Relaxed structures: In0.3125Ga0.6875As0.6875P0.3125/In0.5625Al0.4375P on In0.125Ga0.875As(001)

Each layer is strained to the substrate's lattice, and an alloy is one quasirandom cell.

Bulk In0.3125Ga0.6875As0.6875P0.3125, strained in its (001) plane (11 As, 11 Ga, 5 In and 5 P atoms), relaxed in r2SCAN+rVV10:
32
Lattice="8.0681 0 0 0 8.0681 0 0 0 11.4605" pbc="T T T"
In 4.062 0.015 0.728
Ga 4.051 4.024 0.712
Ga 8.054 4.069 0.68
In 8.04 8.031 0.699
As 2.015 3.949 2.084
As 6.052 4.069 2.173
As 2.011 0.089 2.266
As 6.055 8.045 2.352
Ga 6.055 2.05 3.637
Ga 2.012 2.062 3.639
In 2.061 6.009 3.694
Ga 6.005 6.026 3.692
As 0.007 2.027 5.052
As 4.027 2.027 5.052
P 4.146 6.044 5.139
As 7.959 6.043 5.131
Ga 4.097 4.066 6.434
Ga 8.053 0.012 6.495
Ga 8.008 4.018 6.462
Ga 4.053 8.033 6.473
P 6.052 0.092 7.816
P 6.048 3.946 7.776
As 2.019 4.132 7.751
P 2.016 7.955 7.796
In 2.022 1.995 9.215
Ga 6.048 2.048 9.167
In 6.09 6.027 9.227
Ga 1.972 6.052 9.255
As 4.153 2.105 10.68
As 7.951 2.101 10.683
P 0.088 5.964 10.702
As 3.944 5.97 10.702

A superlattice of the two layers (11 Al, 18 As, 16 Ga, 21 In and 30 P atoms), relaxed in r2SCAN:
96
Lattice="8.0681 0 0 0 8.0681 0 0 0 34.2308" pbc="T T T"
Ga 4.066 4.028 0.719
Ga 8.022 4.037 0.719
In 8.024 8.047 0.672
In 4.062 8.061 0.702
As 2.015 3.96 2.076
As 2.004 0.076 2.232
As 6.037 4.049 2.208
As 6.047 8.045 2.339
Ga 6.043 2.031 3.648
Ga 2.015 2.055 3.608
In 2.054 6.011 3.683
Ga 6.001 6.028 3.687
As 0.012 2.018 5.033
As 4.013 2.018 5.048
P 4.138 6.044 5.129
As 7.956 6.045 5.12
Ga 8.008 4.013 6.441
Ga 4.091 4.063 6.424
Ga 8.053 0.01 6.481
Ga 4.045 8.028 6.465
As 2.012 4.127 7.741
P 6.051 0.09 7.797
P 6.051 3.946 7.759
P 2.01 7.952 7.783
Ga 6.051 2.043 9.145
In 2.015 1.989 9.204
In 6.091 6.029 9.213
Ga 1.964 6.053 9.236
As 4.154 2.103 10.649
As 7.948 2.087 10.673
P 0.087 5.978 10.693
As 3.94 5.974 10.675
Ga 4.051 4.023 12.132
Ga 8.059 4.069 12.105
In 4.067 0.019 12.162
In 8.041 8.033 12.182
As 2.02 3.943 13.503
As 6.053 4.069 13.578
As 2.038 0.098 13.726
As 6.032 8.042 13.819
Ga 2.035 2.081 15.091
Ga 6.045 2.078 15.065
In 2.093 5.992 15.119
Ga 5.992 5.992 15.129
As 0 2.042 16.445
As 4.048 2.141 16.519
As 7.974 6.043 16.504
P 4.152 5.941 16.601
Al 4.079 4.075 18.038
In 4.079 8.049 18.025
In 8.033 0.014 18.08
In 8.038 4.033 18.086
P 2.133 4.136 19.396
P 5.945 4.022 19.515
P 2.035 7.982 19.531
P 6.039 0.019 19.651
Al 2.04 6.009 20.835
Al 6.036 6.01 20.848
In 2.05 2.072 20.88
Al 6.029 2.067 20.884
P 0.003 5.939 22.121
P 7.963 2.128 22.248
P 4.037 5.95 22.154
P 4.152 2.119 22.299
Al 4.067 4.077 23.616
Al 8.039 4.072 23.6
In 4.069 8.027 23.614
In 8.031 8.031 23.602
P 2.017 4.044 24.852
P 6.055 4.156 24.967
P 2.022 0.006 25.054
P 6.042 7.966 25.17
In 2.039 2.081 26.473
In 6.035 2.078 26.472
In 2.037 6.001 26.472
Al 6.038 6.006 26.47
P 7.96 6.037 27.825
P 4.149 5.938 27.911
P 0.003 2.019 27.952
P 4.036 2.122 28.036
Al 4.067 4.07 29.373
In 8.03 4.072 29.389
In 4.067 8.025 29.391
In 8.029 8.019 29.399
P 2.117 4.16 30.718
P 5.944 4.044 30.833
P 2.015 7.947 30.879
P 6.045 8.057 30.991
In 2.027 2.075 32.167
Al 6.031 2.072 32.176
Al 2.035 5.989 32.204
Al 6.026 5.994 32.209
P 7.953 2.131 33.544
P 4.033 5.941 33.528
P 8.061 5.92 33.485
P 4.14 2.117 33.568
